Relaxed point defects in MgZnPN3 (Cc)

Each is one defect in a periodic cell, named by the atoms that it adds and removes. Nearby atoms may have rearranged, and its site needn't be the most stable one. Unless it was free, the lattice is the bulk crystal's, which may come from another functional.

In in place of one Mg atom (InMg11N36P12Zn12, charge +1), loosely relaxed in r2SCAN+rVV10:
72
Lattice="9.4864 0 0.0128 4.7432 -8.2777 0.0064 0.0207 0 -9.6951" pbc="T T T"
P 9.525 -6.399 -9.675
P 4.753 -3.628 -9.687
Zn 3.209 -0.92 -9.653
P 9.51 -0.903 -9.669
Zn 12.662 -6.401 -9.643
Zn 7.971 -3.614 -9.646
N 9.454 -6.158 -7.994
N 4.745 -3.397 -8.001
N 9.491 -0.624 -7.988
N 12.916 -6.582 -7.652
N 8.16 -3.829 -7.653
N 3.426 -1.071 -7.658
N 6.136 -6.605 -7.571
N 10.864 -3.87 -7.64
N 6.127 -1.098 -7.634
Mg 11.059 -7.358 -7.273
P 9.499 -4.632 -7.255
Mg 1.575 -1.854 -7.285
P 4.766 -1.87 -7.261
P 4.741 -7.397 -7.242
Zn 7.972 -7.419 -7.177
Zn 3.192 -4.633 -7.238
Mg 6.32 -4.565 -7.195
Zn 7.934 -1.879 -7.228
N 4.725 -7.648 -5.57
N 9.468 -4.89 -5.57
N 4.73 -2.132 -5.576
N 8.165 -7.214 -5.201
N 10.866 -7.18 -5.195
N 3.421 -4.45 -5.246
N 1.375 -1.668 -5.207
N 8.162 -1.689 -5.237
N 6.125 -4.419 -5.138
Mg 6.314 -6.445 -4.854
Mg 6.313 -0.92 -4.857
P 9.505 -6.405 -4.827
Zn 12.669 -6.392 -4.806
Mg 11.059 -3.684 -4.841
P 4.744 -3.643 -4.826
Zn 7.957 -3.631 -4.801
Zn 3.188 -0.898 -4.814
P 9.497 -0.896 -4.834
N 9.47 -6.14 -3.142
N 4.695 -3.379 -3.146
N 9.461 -0.628 -3.148
N 6.119 -6.615 -2.754
N 12.9 -6.579 -2.808
N 10.869 -3.86 -2.756
N 8.174 -3.811 -2.805
N 3.407 -1.064 -2.813
N 6.111 -1.1 -2.776
Mg 6.309 -4.562 -2.528
Mg 1.559 -1.838 -2.451
P 4.738 -7.39 -2.44
Zn 7.958 -7.403 -2.443
Mg 11.049 -7.356 -2.441
Zn 3.191 -4.637 -2.392
P 9.497 -4.623 -2.406
P 4.74 -1.863 -2.417
Zn 7.925 -1.873 -2.383
N 4.7 -7.652 -0.729
N 9.443 -4.89 -0.713
N 4.704 -2.123 -0.725
N 8.183 -7.245 -0.414
N 10.854 -7.177 -0.352
N 3.429 -4.466 -0.389
N 6.13 -4.353 -0.419
N 1.369 -1.658 -0.363
N 8.154 -1.682 -0.382
In 6.319 -6.395 -0.016
Mg 11.054 -3.683 -0.022
Mg 6.302 -0.918 -0.018

In in place of one Mg atom (InMg11N36P12Zn12, charge -1), loosely relaxed in r2SCAN+rVV10:
72
Lattice="9.4864 0 0.0128 4.7432 -8.2777 0.0064 0.0207 0 -9.6951" pbc="T T T"
P 9.467 -0.9 -9.679
In 6.459 -6.446 -9.621
Zn 12.858 -6.347 -9.595
Zn 7.965 -3.708 -9.638
Zn 3.166 -0.862 -9.634
N 9.458 -6.178 -8.017
N 4.759 -3.382 -8.012
N 9.475 -0.579 -7.985
N 12.96 -6.533 -7.598
N 8.15 -3.858 -7.638
N 10.853 -3.872 -7.645
N 3.412 -1.079 -7.635
N 6.119 -1.091 -7.648
Mg 11.101 -7.348 -7.346
P 9.494 -4.658 -7.269
P 4.767 -1.867 -7.262
Mg 1.541 -1.836 -7.313
Zn 7.957 -7.408 -7.182
Zn 3.208 -4.594 -7.244
Mg 6.302 -4.596 -7.183
Zn 7.925 -1.891 -7.249
P 4.739 -7.385 -7.125
N 6.129 -6.603 -7.084
N 9.475 -4.916 -5.582
N 4.74 -2.124 -5.573
N 4.541 -7.741 -5.492
N 10.872 -7.196 -5.257
N 8.187 -7.239 -5.172
N 3.408 -4.42 -5.245
N 8.114 -1.798 -5.238
N 1.328 -1.673 -5.234
N 6.107 -4.421 -5.101
Mg 6.262 -6.503 -4.946
Mg 11.041 -3.678 -4.856
P 9.525 -6.435 -4.836
Zn 12.629 -6.374 -4.804
Zn 7.943 -3.705 -4.788
P 4.742 -3.633 -4.81
P 9.419 -0.964 -4.817
Zn 3.157 -0.913 -4.839
Mg 6.317 -0.916 -4.838
N 9.53 -6.152 -3.16
N 4.687 -3.368 -3.137
N 9.384 -0.706 -3.147
N 3.37 -1.084 -2.861
N 6.067 -6.694 -2.838
N 12.876 -6.573 -2.84
N 8.169 -3.873 -2.798
N 10.867 -3.844 -2.775
N 6.09 -1.086 -2.745
P 4.683 -7.442 -2.45
Zn 7.914 -7.402 -2.477
Mg 6.28 -4.638 -2.535
Zn 3.188 -4.641 -2.385
P 9.518 -4.648 -2.414
Mg 1.534 -1.829 -2.431
P 4.702 -1.848 -2.406
Mg 11.065 -7.355 -2.338
Zn 7.883 -1.942 -2.319
N 4.516 -7.761 -0.829
N 9.511 -4.921 -0.727
N 4.636 -2.057 -0.724
N 8.52 -7.4 -0.6
N 6.13 -4.203 -0.518
N 3.437 -4.419 -0.396
N 1.344 -1.657 -0.351
N 8.139 -1.773 -0.313
N 11.068 -7.13 -0.239
P 9.634 -6.45 -0.013
Mg 11.061 -3.678 -0.021
P 4.755 -3.576 -0.032
Mg 6.299 -0.915 -0.035

In in place of one Mg atom (InMg11N36P12Zn12, charge -3), loosely relaxed in r2SCAN+rVV10:
72
Lattice="9.4864 0 0.0128 4.7432 -8.2777 0.0064 0.0207 0 -9.6951" pbc="T T T"
Zn 8.028 -3.702 -9.656
In 6.779 -6.603 -9.56
Zn 12.844 -6.33 -9.603
Mg 11.06 -3.776 -9.63
N 4.744 -3.368 -8.012
N 9.458 -0.549 -8.004
N 9.546 -6.126 -7.694
N 3.437 -1.039 -7.701
N 13.029 -6.471 -7.601
N 8.212 -3.8 -7.64
N 6.123 -1.073 -7.618
N 10.891 -3.812 -7.544
Mg 11.141 -7.273 -7.433
Mg 1.555 -1.778 -7.387
N 6.198 -6.584 -7.264
Mg 6.354 -4.553 -7.305
Zn 7.929 -1.869 -7.266
P 4.766 -1.849 -7.28
P 4.787 -7.345 -7.177
Zn 3.213 -4.576 -7.203
P 9.527 -4.637 -7.164
Zn 8.09 -7.372 -7.137
N 4.72 -2.118 -5.589
N 4.621 -7.66 -5.522
N 9.452 -4.798 -5.469
N 10.87 -7.137 -5.273
N 8.124 -1.703 -5.259
N 1.339 -1.607 -5.295
N 3.432 -4.425 -5.214
N 6.135 -4.389 -5.236
N 8.191 -7.208 -5.112
Mg 6.297 -6.436 -4.983
Mg 11.071 -3.609 -4.903
Mg 6.299 -0.852 -4.897
P 9.538 -6.362 -4.805
Zn 12.616 -6.376 -4.774
P 4.781 -3.642 -4.834
Zn 7.919 -3.624 -4.766
Zn 3.169 -0.903 -4.843
P 9.447 -0.901 -4.846
N 9.551 -6.074 -3.179
N 4.787 -3.445 -3.151
N 9.403 -0.677 -3.162
N 6.01 -6.658 -2.881
N 10.867 -3.79 -2.861
N 3.338 -1.267 -2.905
N 12.793 -6.6 -2.797
N 8.145 -3.819 -2.79
N 6.084 -1.107 -2.849
Zn 7.778 -7.528 -2.489
P 4.641 -7.422 -2.438
Mg 6.326 -4.677 -2.391
Zn 3.156 -4.621 -2.416
P 9.531 -4.595 -2.444
Mg 1.497 -1.855 -2.385
P 4.738 -1.906 -2.431
Zn 7.851 -1.889 -2.336
Mg 10.893 -7.375 -2.202
N 9.088 -7.808 -1.106
N 4.507 -7.744 -0.82
N 9.535 -4.866 -0.808
N 4.776 -2.187 -0.77
N 3.435 -4.422 -0.414
N 6.143 -4.454 -0.302
N 1.238 -1.769 -0.328
N 8.03 -1.716 -0.311
P 9.416 -6.522 -0.095
N 11.037 -7.013 0
P 4.775 -3.646 -0.011
P 9.389 -0.905 0.002
Mg 6.156 -0.798 -0.025
Zn 3.055 -0.75 -0.049

In in place of one Mg atom (InMg11N36P12Zn12, charge -2, atomic moments summing to 0.5 μB), loosely relaxed in r2SCAN+rVV10:
72
Lattice="9.4864 0 0.0128 4.7432 -8.2777 0.0064 0.0207 0 -9.6951" pbc="T T T"
Zn 7.986 -3.673 -9.67
In 6.723 -6.555 -9.586
Zn 12.912 -6.306 -9.585
N 4.739 -3.37 -8.008
N 9.464 -0.562 -7.991
N 9.477 -6.161 -7.917
N 8.186 -3.807 -7.662
N 3.418 -1.067 -7.671
N 13.007 -6.486 -7.582
N 10.87 -3.858 -7.605
N 6.113 -1.077 -7.631
Mg 11.135 -7.292 -7.432
Mg 1.543 -1.815 -7.36
N 6.162 -6.576 -7.256
Mg 6.329 -4.554 -7.276
P 4.761 -1.855 -7.266
Zn 7.922 -1.863 -7.253
P 4.769 -7.356 -7.16
Zn 8.01 -7.408 -7.174
Zn 3.211 -4.58 -7.209
P 9.5 -4.649 -7.247
N 9.442 -4.866 -5.559
N 4.726 -2.118 -5.576
N 4.621 -7.686 -5.509
N 10.865 -7.151 -5.304
N 1.332 -1.648 -5.269
N 8.183 -7.23 -5.169
N 3.42 -4.426 -5.216
N 6.123 -4.397 -5.202
N 8.121 -1.725 -5.242
Mg 6.29 -6.449 -4.976
Mg 11.047 -3.654 -4.894
Mg 6.301 -0.863 -4.87
P 9.523 -6.401 -4.841
Zn 12.618 -6.388 -4.78
P 4.766 -3.638 -4.825
Zn 7.922 -3.649 -4.783
Zn 3.159 -0.914 -4.835
P 9.446 -0.921 -4.828
N 9.519 -6.114 -3.192
N 4.755 -3.413 -3.143
N 9.411 -0.682 -3.144
N 6.041 -6.659 -2.874
N 3.355 -1.181 -2.877
N 12.815 -6.609 -2.8
N 8.153 -3.836 -2.793
N 10.863 -3.823 -2.836
N 6.084 -1.085 -2.804
Zn 7.841 -7.464 -2.45
P 4.671 -7.418 -2.438
Mg 6.307 -4.659 -2.426
Zn 3.17 -4.641 -2.409
P 9.52 -4.624 -2.442
Mg 1.517 -1.851 -2.404
P 4.727 -1.881 -2.416
Zn 7.867 -1.891 -2.343
Mg 10.921 -7.36 -2.188
N 9.045 -7.731 -0.929
N 4.593 -7.708 -0.794
N 9.532 -4.891 -0.78
N 4.726 -2.138 -0.746
N 3.433 -4.409 -0.416
N 6.124 -4.388 -0.356
N 1.282 -1.725 -0.335
N 8.067 -1.694 -0.329
N 11.12 -6.995 -0.032
P 9.552 -6.454 -0.02
Mg 11.056 -3.731 0.014
P 4.759 -3.615 -0.013
P 9.421 -0.888 0.012
Zn 3.103 -0.791 0.001
Mg 6.188 -0.796 -0.028

In in place of one Mg atom (InMg11N36P12Zn12, atomic moments summing to 0.7 μB), loosely relaxed in r2SCAN+rVV10:
72
Lattice="9.4864 0 0.0128 4.7432 -8.2777 0.0064 0.0207 0 -9.6951" pbc="T T T"
In 6.376 -6.377 -9.639
Zn 12.748 -6.377 -9.633
Zn 7.979 -3.647 -9.643
Zn 3.182 -0.883 -9.648
N 9.468 -6.16 -8
N 4.755 -3.383 -8.012
N 9.487 -0.598 -7.993
N 12.935 -6.562 -7.633
N 10.866 -3.865 -7.639
N 8.161 -3.837 -7.644
N 3.42 -1.072 -7.65
N 6.124 -1.09 -7.642
Mg 11.08 -7.352 -7.297
N 6.145 -6.6 -7.315
P 9.504 -4.637 -7.26
P 4.767 -1.864 -7.264
Mg 1.56 -1.841 -7.299
P 4.739 -7.393 -7.187
Zn 7.988 -7.419 -7.176
Zn 3.208 -4.614 -7.247
Mg 6.315 -4.561 -7.185
Zn 7.934 -1.877 -7.242
N 9.479 -4.9 -5.574
N 4.737 -2.124 -5.578
N 4.636 -7.693 -5.532
N 3.421 -4.435 -5.251
N 8.183 -7.223 -5.191
N 10.873 -7.186 -5.215
N 1.355 -1.67 -5.221
N 8.138 -1.74 -5.242
N 6.12 -4.413 -5.121
Mg 6.291 -6.473 -4.943
P 9.517 -6.416 -4.826
Zn 12.657 -6.382 -4.804
Zn 7.957 -3.663 -4.797
Mg 11.057 -3.68 -4.848
P 4.745 -3.633 -4.82
Zn 3.173 -0.899 -4.824
Mg 6.315 -0.919 -4.846
P 9.46 -0.93 -4.828
N 9.422 -0.667 -3.153
N 9.495 -6.144 -3.144
N 4.687 -3.366 -3.145
N 6.092 -6.654 -2.831
N 12.892 -6.572 -2.825
N 10.872 -3.851 -2.766
N 8.175 -3.834 -2.805
N 3.391 -1.059 -2.838
N 6.103 -1.092 -2.763
P 4.719 -7.412 -2.456
Mg 6.297 -4.603 -2.549
Zn 7.924 -7.391 -2.45
Mg 11.062 -7.353 -2.409
Zn 3.194 -4.636 -2.387
P 9.508 -4.629 -2.41
Zn 7.908 -1.902 -2.35
Mg 1.549 -1.83 -2.444
P 4.72 -1.848 -2.415
N 4.62 -7.702 -0.788
N 9.48 -4.894 -0.719
N 4.661 -2.073 -0.726
N 8.293 -7.281 -0.471
N 6.138 -4.239 -0.489
N 3.433 -4.435 -0.392
N 1.358 -1.657 -0.36
N 10.936 -7.156 -0.321
N 8.147 -1.717 -0.35
P 9.556 -6.411 0.007
Mg 11.061 -3.675 -0.02
P 4.744 -3.589 -0.018
Mg 6.301 -0.915 -0.029
P 9.472 -0.896 0.012

In in place of one Mg atom (InMg11N36P12Zn12, charge +1), relaxed in HSE06:
72
Lattice="9.4864 0 0.0128 4.7432 -8.2777 0.0064 0.0207 0 -9.6951" pbc="T T T"
P 9.523 -6.393 -9.676
Zn 3.209 -0.921 -9.653
P 9.51 -0.899 -9.67
Zn 12.653 -6.4 -9.64
Zn 7.974 -3.61 -9.646
N 9.463 -6.148 -8.002
N 4.751 -3.389 -8.009
N 9.497 -0.617 -7.996
N 3.428 -1.078 -7.654
N 6.129 -6.606 -7.567
N 12.915 -6.592 -7.644
N 10.86 -3.87 -7.638
N 8.162 -3.833 -7.647
N 6.123 -1.099 -7.632
Mg 11.055 -7.362 -7.268
P 9.5 -4.632 -7.257
Mg 1.574 -1.856 -7.279
P 4.767 -1.873 -7.263
P 4.741 -7.402 -7.243
Zn 7.975 -7.418 -7.185
Zn 3.195 -4.632 -7.238
Mg 6.32 -4.565 -7.194
Zn 7.939 -1.874 -7.226
N 4.732 -7.653 -5.576
N 9.471 -4.894 -5.577
N 4.737 -2.139 -5.585
N 8.168 -7.208 -5.205
N 10.859 -7.181 -5.19
N 3.425 -4.446 -5.242
N 1.372 -1.67 -5.2
N 8.166 -1.682 -5.232
N 6.119 -4.423 -5.139
Mg 6.313 -0.92 -4.853
Mg 6.316 -6.446 -4.847
P 9.504 -6.401 -4.83
Zn 12.67 -6.395 -4.801
Mg 11.059 -3.685 -4.837
P 4.746 -3.64 -4.83
Zn 7.957 -3.632 -4.801
Zn 3.194 -0.899 -4.813
P 9.5 -0.893 -4.834
N 9.474 -6.134 -3.15
N 4.701 -3.372 -3.156
N 9.47 -0.621 -3.154
N 6.113 -6.615 -2.76
N 12.9 -6.585 -2.798
N 10.863 -3.861 -2.754
N 8.175 -3.816 -2.801
N 3.411 -1.069 -2.806
N 6.108 -1.103 -2.774
Mg 6.308 -4.566 -2.529
P 4.741 -7.391 -2.443
Zn 7.955 -7.402 -2.445
Mg 11.046 -7.36 -2.441
Zn 3.194 -4.633 -2.389
P 9.497 -4.627 -2.408
P 4.743 -1.867 -2.42
Zn 7.931 -1.871 -2.385
Mg 1.559 -1.84 -2.446
N 4.697 -7.657 -0.737
N 9.447 -4.894 -0.721
N 4.709 -2.13 -0.733
N 8.187 -7.24 -0.412
N 10.84 -7.183 -0.353
N 3.424 -4.458 -0.382
N 6.123 -4.347 -0.418
N 1.361 -1.66 -0.358
N 8.153 -1.67 -0.381
In 6.309 -6.398 -0.012
Mg 11.049 -3.681 -0.018
P 4.729 -3.625 0.007
Mg 6.298 -0.919 -0.014

In in place of one Mg atom (InMg11N36P12Zn12, atomic moments summing to 0.7 μB), relaxed in HSE06:
72
Lattice="9.4864 0 0.0128 4.7432 -8.2777 0.0064 0.0207 0 -9.6951" pbc="T T T"
In 6.358 -6.385 -9.637
Zn 12.741 -6.381 -9.632
Zn 7.976 -3.644 -9.642
Zn 3.186 -0.886 -9.649
N 9.474 -6.152 -8.006
N 4.761 -3.377 -8.018
N 9.496 -0.589 -8.002
N 12.936 -6.567 -7.628
N 10.859 -3.865 -7.637
N 8.162 -3.843 -7.639
N 3.423 -1.079 -7.647
N 6.121 -1.09 -7.64
Mg 11.079 -7.353 -7.293
N 6.143 -6.599 -7.311
P 9.503 -4.639 -7.259
P 4.769 -1.867 -7.266
Mg 1.56 -1.842 -7.297
P 4.742 -7.394 -7.192
Zn 7.99 -7.419 -7.178
Zn 3.208 -4.613 -7.247
Mg 6.313 -4.561 -7.179
Zn 7.94 -1.874 -7.246
N 9.479 -4.904 -5.579
N 4.741 -2.13 -5.586
N 4.639 -7.697 -5.542
N 8.186 -7.217 -5.189
N 10.867 -7.186 -5.211
N 3.422 -4.428 -5.248
N 1.35 -1.669 -5.218
N 8.144 -1.733 -5.241
N 6.112 -4.414 -5.117
Mg 6.291 -6.473 -4.94
P 9.518 -6.411 -4.828
Zn 12.658 -6.382 -4.802
Zn 7.956 -3.661 -4.795
Mg 11.055 -3.678 -4.846
P 4.744 -3.628 -4.823
Zn 3.178 -0.901 -4.825
Mg 6.317 -0.918 -4.846
P 9.462 -0.923 -4.83
N 9.503 -6.137 -3.152
N 4.694 -3.36 -3.153
N 9.429 -0.659 -3.16
N 6.089 -6.656 -2.83
N 12.892 -6.578 -2.818
N 10.866 -3.852 -2.766
N 8.176 -3.842 -2.8
N 3.395 -1.067 -2.832
N 6.099 -1.094 -2.763
P 4.72 -7.414 -2.458
Zn 7.93 -7.39 -2.454
Mg 6.296 -4.606 -2.548
Mg 11.061 -7.357 -2.405
Zn 3.196 -4.633 -2.386
P 9.509 -4.632 -2.411
P 4.723 -1.852 -2.417
Zn 7.912 -1.901 -2.356
Mg 1.549 -1.832 -2.441
N 4.618 -7.71 -0.798
N 9.481 -4.897 -0.725
N 4.667 -2.082 -0.733
N 8.285 -7.267 -0.465
N 6.131 -4.249 -0.486
N 3.434 -4.429 -0.387
N 1.352 -1.66 -0.356
N 10.92 -7.161 -0.316
N 8.149 -1.709 -0.35
P 9.551 -6.403 0.007
Mg 11.058 -3.675 -0.015
P 4.744 -3.589 -0.017
Mg 6.3 -0.916 -0.025
P 9.474 -0.891 0.01

In in place of one Mg atom (InMg11N36P12Zn12, charge -1), relaxed in HSE06:
72
Lattice="9.4864 0 0.0128 4.7432 -8.2777 0.0064 0.0207 0 -9.6951" pbc="T T T"
P 9.472 -0.892 -9.68
In 6.451 -6.446 -9.624
Zn 12.849 -6.353 -9.598
Zn 7.968 -3.699 -9.636
Zn 3.168 -0.863 -9.636
N 9.464 -6.171 -8.022
N 4.764 -3.377 -8.02
N 9.481 -0.572 -7.993
N 12.959 -6.541 -7.595
N 8.151 -3.865 -7.632
N 10.848 -3.873 -7.64
N 3.413 -1.086 -7.632
N 6.113 -1.093 -7.646
Mg 11.098 -7.352 -7.339
P 9.495 -4.661 -7.268
P 4.766 -1.871 -7.265
Zn 7.929 -1.889 -7.254
Mg 1.539 -1.837 -7.311
Zn 7.956 -7.407 -7.183
Zn 3.209 -4.597 -7.242
Mg 6.3 -4.601 -7.177
P 4.741 -7.387 -7.13
N 6.124 -6.606 -7.072
N 9.479 -4.921 -5.587
N 4.743 -2.132 -5.583
N 4.54 -7.747 -5.503
N 10.865 -7.199 -5.251
N 8.191 -7.233 -5.168
N 3.41 -4.415 -5.24
N 8.117 -1.793 -5.237
N 1.321 -1.675 -5.232
N 6.099 -4.42 -5.096
Mg 6.261 -6.503 -4.942
Mg 11.04 -3.678 -4.85
P 9.526 -6.431 -4.836
Zn 12.63 -6.379 -4.802
Zn 7.944 -3.705 -4.789
P 4.74 -3.628 -4.812
P 9.42 -0.96 -4.82
Zn 3.159 -0.916 -4.845
Mg 6.316 -0.918 -4.837
N 9.539 -6.144 -3.167
N 9.393 -0.697 -3.155
N 4.692 -3.361 -3.144
N 3.373 -1.093 -2.862
N 6.066 -6.695 -2.831
N 12.877 -6.579 -2.833
N 8.172 -3.878 -2.793
N 10.862 -3.845 -2.77
N 6.087 -1.09 -2.744
P 4.685 -7.443 -2.452
Zn 7.924 -7.405 -2.486
Mg 6.28 -4.637 -2.538
P 9.519 -4.65 -2.414
Zn 3.191 -4.638 -2.382
P 4.703 -1.851 -2.408
Mg 1.533 -1.83 -2.427
Mg 11.063 -7.359 -2.337
Zn 7.891 -1.938 -2.323
N 4.522 -7.763 -0.835
N 9.513 -4.924 -0.733
N 4.636 -2.063 -0.731
N 8.512 -7.39 -0.597
N 6.126 -4.2 -0.521
N 3.439 -4.414 -0.39
N 8.143 -1.759 -0.313
N 1.339 -1.659 -0.345
N 11.049 -7.132 -0.239
P 9.625 -6.443 -0.013
Mg 11.059 -3.678 -0.015
P 4.757 -3.573 -0.033
Mg 6.295 -0.916 -0.032

In in place of one Mg atom (InMg11N36P12Zn12, charge -2, atomic moments summing to 0.5 μB), loosely relaxed in HSE06:
72
Lattice="9.4864 0 0.0128 4.7432 -8.2777 0.0064 0.0207 0 -9.6951" pbc="T T T"
Zn 7.979 -3.677 -9.671
Mg 11.072 -3.728 -9.674
Zn 3.109 -0.78 -9.689
In 6.722 -6.541 -9.575
Zn 12.908 -6.308 -9.584
N 4.744 -3.363 -8.015
N 9.472 -0.554 -8.001
N 9.475 -6.157 -7.934
N 8.184 -3.818 -7.659
N 3.415 -1.076 -7.667
N 13.009 -6.492 -7.574
N 10.864 -3.863 -7.6
N 6.106 -1.075 -7.633
Mg 11.134 -7.292 -7.431
Mg 1.538 -1.819 -7.357
N 6.16 -6.575 -7.258
Mg 6.324 -4.551 -7.261
P 4.761 -1.857 -7.271
Zn 7.925 -1.86 -7.266
P 4.772 -7.36 -7.166
Zn 8.016 -7.411 -7.171
P 9.497 -4.653 -7.247
Zn 3.215 -4.579 -7.209
N 9.443 -4.876 -5.567
N 4.731 -2.124 -5.586
N 4.629 -7.69 -5.521
N 10.861 -7.153 -5.3
N 1.327 -1.652 -5.268
N 8.189 -7.227 -5.165
N 3.424 -4.419 -5.213
N 6.117 -4.398 -5.19
N 8.126 -1.72 -5.247
Mg 6.293 -6.45 -4.969
Mg 11.044 -3.656 -4.892
Mg 6.303 -0.864 -4.868
P 9.526 -6.4 -4.841
Zn 12.622 -6.391 -4.779
P 4.765 -3.631 -4.824
Zn 7.927 -3.649 -4.782
Zn 3.161 -0.918 -4.836
P 9.448 -0.918 -4.833
N 9.528 -6.109 -3.196
N 9.417 -0.673 -3.157
N 4.761 -3.4 -3.148
N 6.045 -6.665 -2.866
N 3.357 -1.185 -2.872
N 12.823 -6.611 -2.797
N 8.153 -3.845 -2.785
N 10.855 -3.826 -2.837
N 6.082 -1.086 -2.803
Zn 7.853 -7.467 -2.454
P 4.676 -7.421 -2.438
Mg 6.302 -4.663 -2.425
Zn 3.171 -4.637 -2.409
P 9.521 -4.629 -2.441
Mg 1.514 -1.855 -2.405
P 4.728 -1.879 -2.416
Zn 7.872 -1.886 -2.345
Mg 10.927 -7.363 -2.188
N 9.047 -7.719 -0.91
N 4.588 -7.714 -0.803
N 9.54 -4.901 -0.784
N 4.728 -2.144 -0.755
N 3.428 -4.401 -0.411
N 6.107 -4.395 -0.353
N 1.272 -1.727 -0.335
N 8.07 -1.689 -0.327
N 11.11 -6.993 -0.029
P 9.555 -6.445 -0.021
P 4.752 -3.61 -0.014
P 9.422 -0.882 0.008
Mg 6.18 -0.795 -0.032

In in place of one Mg atom (InMg11N36P12Zn12, charge -3), loosely relaxed in HSE06:
72
Lattice="9.4864 0 0.0128 4.7432 -8.2777 0.0064 0.0207 0 -9.6951" pbc="T T T"
In 6.753 -6.606 -9.553
Zn 12.832 -6.338 -9.612
Mg 11.053 -3.779 -9.626
Zn 8.035 -3.699 -9.649
N 4.754 -3.363 -8.018
N 9.471 -0.543 -8.012
N 9.544 -6.127 -7.674
N 3.44 -1.047 -7.695
N 13.028 -6.479 -7.602
N 8.213 -3.807 -7.63
N 6.121 -1.077 -7.615
N 10.884 -3.817 -7.537
Mg 11.135 -7.273 -7.434
Mg 1.557 -1.783 -7.381
N 6.192 -6.582 -7.27
Mg 6.353 -4.548 -7.284
P 4.769 -1.852 -7.281
Zn 7.938 -1.865 -7.273
P 4.787 -7.348 -7.185
Zn 3.215 -4.577 -7.208
P 9.526 -4.644 -7.155
Zn 8.094 -7.375 -7.126
N 4.724 -2.126 -5.595
N 4.63 -7.661 -5.534
N 9.45 -4.792 -5.463
N 10.862 -7.14 -5.267
N 8.131 -1.691 -5.262
N 1.335 -1.605 -5.292
N 3.436 -4.42 -5.214
N 6.126 -4.39 -5.222
N 8.194 -7.201 -5.101
Mg 6.296 -6.434 -4.976
Mg 11.07 -3.607 -4.9
Mg 6.3 -0.853 -4.894
P 9.54 -6.352 -4.809
Zn 12.616 -6.381 -4.776
P 4.777 -3.637 -4.832
Zn 7.918 -3.615 -4.766
Zn 3.173 -0.908 -4.844
P 9.451 -0.893 -4.849
N 9.559 -6.066 -3.188
N 4.788 -3.434 -3.154
N 9.409 -0.666 -3.171
N 6.008 -6.658 -2.877
N 10.859 -3.789 -2.861
N 3.339 -1.277 -2.901
N 6.083 -1.116 -2.85
N 12.796 -6.604 -2.796
N 8.144 -3.824 -2.783
Zn 7.783 -7.528 -2.516
P 4.643 -7.422 -2.44
Mg 6.319 -4.677 -2.39
Zn 3.152 -4.621 -2.418
P 9.53 -4.596 -2.448
Mg 1.494 -1.857 -2.385
P 4.739 -1.906 -2.431
Zn 7.86 -1.883 -2.34
Mg 10.891 -7.382 -2.207
N 9.084 -7.788 -1.121
N 4.508 -7.752 -0.829
N 9.537 -4.884 -0.819
N 4.781 -2.196 -0.775
N 3.435 -4.418 -0.411
N 6.138 -4.461 -0.294
N 1.239 -1.767 -0.328
N 8.043 -1.71 -0.311
P 9.407 -6.52 -0.107
N 11.015 -7.018 0.005
P 4.773 -3.646 -0.008
P 9.399 -0.899 0
Mg 6.157 -0.8 -0.025
Zn 3.058 -0.739 -0.048
